Relaxed point defects in InTa3O9 (P21/m)

Each is one defect in a periodic cell, named by the atoms that it adds and removes. Nearby atoms may have rearranged, and its site needn't be the most stable one. Unless it was free, the lattice is the bulk crystal's, which may come from another functional.

Mo in place of one Ta atom (In8MoO72Ta23, charge -1, atomic moments summing to 1.9 μB), relaxed in HSE06:
104
Lattice="-0.3054 7.3931 8.2737 0.3054 7.3931 -8.2737 -10.2526 7.3931 -0.0216" pbc="T T T"
O -8.308 14.363 -7.295
O -0.549 7.906 -6.507
O -5.67 10.581 -6.519
Ta -2.233 7.332 -5.773
Ta -7.346 11.139 -5.764
Ta -2.217 11.144 -5.753
Ta -7.346 14.735 -5.779
O -2.908 9.244 -5.635
O -6.621 12.935 -5.405
In -4.826 9.224 -4.636
In -9.941 16.61 -4.613
O -3.669 6.996 -4.371
O -8.78 11.485 -4.369
O -3.658 11.499 -4.359
O -8.797 14.425 -4.403
O -6.273 15.165 -3.95
O -1.186 7.78 -3.912
O -6.298 10.662 -3.943
O -1.172 10.691 -3.917
In -5.124 12.98 -3.679
In 0.014 5.566 -3.628
O -8.46 9.237 -2.914
O -3.353 9.242 -2.901
O -8.54 16.677 -2.922
O -1.926 5.545 -2.639
O -6.974 12.878 -2.633
O -1.917 12.938 -2.644
Mo -7.72 14.825 -2.594
Ta -2.612 7.448 -2.526
Ta -2.61 11.037 -2.522
Ta -7.695 11.055 -2.521
O -4.291 6.876 -1.787
O -9.388 11.594 -1.779
O -4.272 11.579 -1.753
O -9.453 14.306 -1.835
O -4.27 14.273 -1.78
O -9.412 19.022 -1.778
O -1.636 3.273 -1.008
O -6.76 7.815 -1.022
O -1.661 7.829 -1.006
O -6.759 10.621 -0.997
O -1.635 10.664 -1.014
O -6.757 15.144 -1.045
O -6.769 18.033 -1.016
O -4.559 9.225 -0.188
O -9.705 9.251 -0.202
O -4.572 16.63 -0.199
O -9.704 16.653 -0.212
Ta -10.218 14.804 -0.096
Ta -0.004 0.023 0
Ta -5.121 7.383 -0.01
Ta -10.251 11.115 -0.017
Ta -5.128 11.076 0.002
Ta 0 11.117 -0.002
Ta -5.175 14.785 -0.037
Ta -5.128 18.467 -0.012
O -5.669 5.535 0.179
O -0.541 5.556 0.181
O -5.651 12.913 0.213
O -0.558 12.951 0.201
O -3.489 4.121 1.007
O -3.48 6.953 1
O -8.606 11.528 0.991
O -3.472 11.503 1.005
O -8.612 14.361 0.969
O -3.496 14.353 0.999
O -8.613 18.916 0.993
O -5.971 7.887 1.743
O -0.838 7.904 1.748
O -5.986 15.293 1.746
O -0.847 3.202 1.765
O -5.961 10.574 1.779
O -0.836 10.595 1.772
Ta -2.49 7.349 2.493
Ta -7.654 11.143 2.51
Ta -2.512 11.147 2.518
Ta -7.663 14.727 2.494
O -8.315 9.247 2.615
O -3.195 9.242 2.639
O -8.34 16.63 2.614
O -1.778 5.545 2.892
O -6.909 12.94 2.867
O -1.779 12.942 2.901
In -5.12 9.247 3.64
In -10.239 16.642 3.653
O -3.944 7.015 3.903
O -9.085 11.496 3.887
O -3.957 11.481 3.911
O -9.09 14.391 3.889
O -6.605 15.17 4.338
O -1.46 7.787 4.356
O -6.596 10.71 4.357
O -1.469 10.695 4.368
In -0.303 5.544 4.624
In -5.453 12.925 4.611
O -3.646 9.243 5.377
O -7.37 12.936 5.612
Ta -2.908 7.448 5.743
Ta -8.054 10.991 5.746
Ta -8.034 14.837 5.74
Ta -2.906 11.038 5.752
O -4.588 11.586 6.499
O -9.72 14.295 6.488
O -1.946 7.833 7.258

Mo in place of one Ta atom (In8MoO72Ta23, charge -2, atomic moments summing to 2.8 μB), relaxed in HSE06:
104
Lattice="-0.3054 7.3931 8.2737 0.3054 7.3931 -8.2737 -10.2526 7.3931 -0.0216" pbc="T T T"
O -8.292 14.372 -7.291
O -0.552 7.905 -6.497
O -5.673 10.587 -6.525
Ta -2.255 7.332 -5.782
Ta -7.345 11.139 -5.758
Ta -7.334 14.742 -5.753
Ta -2.229 11.153 -5.744
O -2.918 9.254 -5.634
O -6.624 12.93 -5.407
In -4.833 9.203 -4.64
In -9.968 16.596 -4.649
O -8.852 14.406 -4.461
O -3.681 6.999 -4.373
O -8.783 11.474 -4.367
O -3.66 11.524 -4.352
O -6.306 10.63 -3.952
O -6.17 15.161 -4.015
O -1.211 7.794 -3.902
O -1.183 10.691 -3.916
In -5.115 13.048 -3.663
In 0.004 5.568 -3.611
O -8.588 16.691 -2.957
O -8.468 9.23 -2.915
O -3.367 9.249 -2.9
O -6.98 12.862 -2.66
Mo -7.756 14.822 -2.68
O -1.948 5.547 -2.633
O -1.9 12.935 -2.632
Ta -2.614 7.459 -2.52
Ta -2.615 11.041 -2.522
Ta -7.688 11.054 -2.527
O -4.301 6.876 -1.804
O -9.383 11.57 -1.762
O -9.529 14.248 -1.824
O -4.25 14.267 -1.79
O -9.415 19.021 -1.772
O -4.27 11.585 -1.748
O -1.636 3.274 -0.999
O -6.756 7.819 -1.034
O -1.682 7.826 -0.987
O -6.755 10.619 -1
O -1.638 10.663 -1.013
O -6.717 15.166 -1.035
O -6.771 18.029 -1.021
O -9.707 9.247 -0.181
O -4.551 9.23 -0.196
O -9.713 16.645 -0.212
O -4.545 16.649 -0.184
Ta -10.202 14.781 -0.132
Ta -5.227 14.817 -0.064
Ta 0 3.721 0.017
Ta -10.239 7.409 -0.002
Ta -5.116 7.394 -0.013
Ta -5.132 11.09 0.005
Ta -10.25 18.503 -0.028
Ta -5.131 18.467 -0.011
O -5.66 5.538 0.167
O -0.556 5.542 0.215
O -5.643 12.911 0.216
O -0.552 12.944 0.216
O -3.492 4.136 1.013
O -3.476 6.96 1.002
O -8.604 11.524 0.999
O -3.466 11.498 1.007
O -8.612 14.35 0.97
O -3.487 14.352 0.997
O -8.613 18.904 0.994
O -5.985 7.886 1.696
O -0.852 3.192 1.78
O -0.821 7.91 1.769
O -5.957 10.576 1.784
O -0.834 10.596 1.78
O -5.984 15.306 1.77
Ta -2.47 7.351 2.488
Ta -7.652 11.145 2.52
Ta -2.507 11.154 2.52
Ta -7.663 14.725 2.493
O -3.181 9.245 2.643
O -8.307 9.251 2.621
O -8.339 16.624 2.608
O -1.762 5.542 2.891
O -6.899 12.939 2.869
O -1.791 12.945 2.909
In -5.094 9.268 3.645
In -10.237 16.641 3.645
O -3.887 7.009 3.909
O -9.082 11.517 3.883
O -3.967 11.47 3.912
O -9.084 14.385 3.888
O -6.609 15.158 4.344
O -1.437 7.787 4.365
O -6.605 10.71 4.363
O -1.463 10.713 4.377
In -0.301 5.553 4.625
In -5.456 12.933 4.63
O -3.624 9.244 5.386
O -7.382 12.927 5.618
Ta -8.066 10.971 5.739
Ta -8.039 14.832 5.74
Ta -2.891 7.446 5.755
Ta -2.905 11.04 5.76
O -4.594 11.585 6.492
O -9.721 14.288 6.496
O -1.928 7.831 7.269

Mo in place of one Ta atom (In8MoO72Ta23, charge -3, atomic moments summing to 1.9 μB), relaxed in HSE06:
104
Lattice="-0.3054 7.3931 8.2737 0.3054 7.3931 -8.2737 -10.2526 7.3931 -0.0216" pbc="T T T"
Ta -9.834 14.762 -8.195
O -8.347 14.382 -7.152
O -0.591 7.926 -6.488
O -5.667 10.583 -6.529
Ta -2.288 7.338 -5.794
Ta -7.331 11.162 -5.758
Ta -2.232 11.155 -5.75
O -2.949 9.265 -5.647
Ta -7.323 14.762 -5.489
O -6.587 12.925 -5.359
In -10.016 16.54 -4.666
In -4.842 9.184 -4.643
O -9.038 14.357 -4.45
O -3.723 7.004 -4.38
O -8.772 11.451 -4.38
O -3.644 11.538 -4.352
O -6.304 10.602 -3.956
O -6.022 15.224 -3.974
O -1.298 7.811 -3.904
O -1.191 10.666 -3.928
In -0.043 5.504 -3.584
In -5.054 13.068 -3.618
O -8.596 16.684 -2.994
O -8.47 9.229 -2.915
O -3.396 9.262 -2.89
Mo -7.759 14.804 -2.855
O -6.971 12.857 -2.704
O -1.982 5.548 -2.631
O -1.869 12.92 -2.627
Ta -2.662 7.462 -2.502
Ta -2.602 11.034 -2.528
Ta -7.68 11.052 -2.549
O -4.334 6.879 -1.8
O -9.384 11.569 -1.781
O -4.26 11.593 -1.754
O -9.48 14.263 -1.827
O -4.216 14.258 -1.794
O -9.418 19.012 -1.78
O -6.694 15.158 -1.161
O -1.639 3.281 -0.999
O -6.766 7.827 -1.022
O -1.68 7.82 -0.995
O -6.755 10.624 -1.015
O -1.635 10.649 -1.014
O -6.78 18.032 -1.028
O -4.561 9.236 -0.192
O -9.703 9.252 -0.181
Ta -10.192 14.763 -0.163
O -9.711 16.644 -0.214
O -4.561 16.652 -0.21
Ta -5.259 14.821 -0.118
Ta -10.241 11.092 -0.01
Ta -5.136 11.093 -0.004
Ta -10.24 18.495 -0.035
Ta -5.144 18.468 -0.01
Ta -5.169 7.414 0.076
O -5.665 5.535 0.169
O -0.55 5.54 0.191
O -5.66 12.914 0.182
O -0.554 12.927 0.214
O -3.496 4.138 1.005
O -3.473 6.966 1.007
O -8.606 11.531 0.996
O -3.469 11.498 0.998
O -8.607 14.345 0.959
O -3.521 14.364 0.987
O -8.601 18.906 0.989
O -5.994 7.894 1.724
O -6.007 15.308 1.726
O -0.86 3.193 1.766
O -0.797 7.907 1.781
O -5.963 10.595 1.777
O -0.822 10.602 1.782
Ta -2.452 7.338 2.488
Ta -7.666 11.147 2.527
Ta -2.496 11.16 2.503
Ta -7.666 14.728 2.481
O -3.138 9.248 2.634
O -8.323 16.63 2.596
O -8.321 9.271 2.66
O -1.734 5.53 2.879
O -6.9 12.945 2.867
O -1.838 12.951 2.897
In -5.044 9.335 3.617
In -10.225 16.638 3.624
O -3.819 6.983 3.91
O -3.98 11.441 3.901
O -9.08 11.552 3.886
O -9.079 14.395 3.889
O -6.615 15.155 4.337
O -1.401 7.786 4.374
O -6.611 10.731 4.361
O -1.447 10.748 4.377
In -0.288 5.575 4.626
In -5.469 12.941 4.646
O -3.578 9.239 5.389
O -7.391 12.927 5.628
Ta -8.075 10.958 5.725
Ta -8.034 14.834 5.746
Ta -2.833 7.45 5.787
Ta -2.915 11.036 5.768
O -4.604 11.58 6.483
O -9.693 14.275 6.525
O -1.897 7.811 7.291
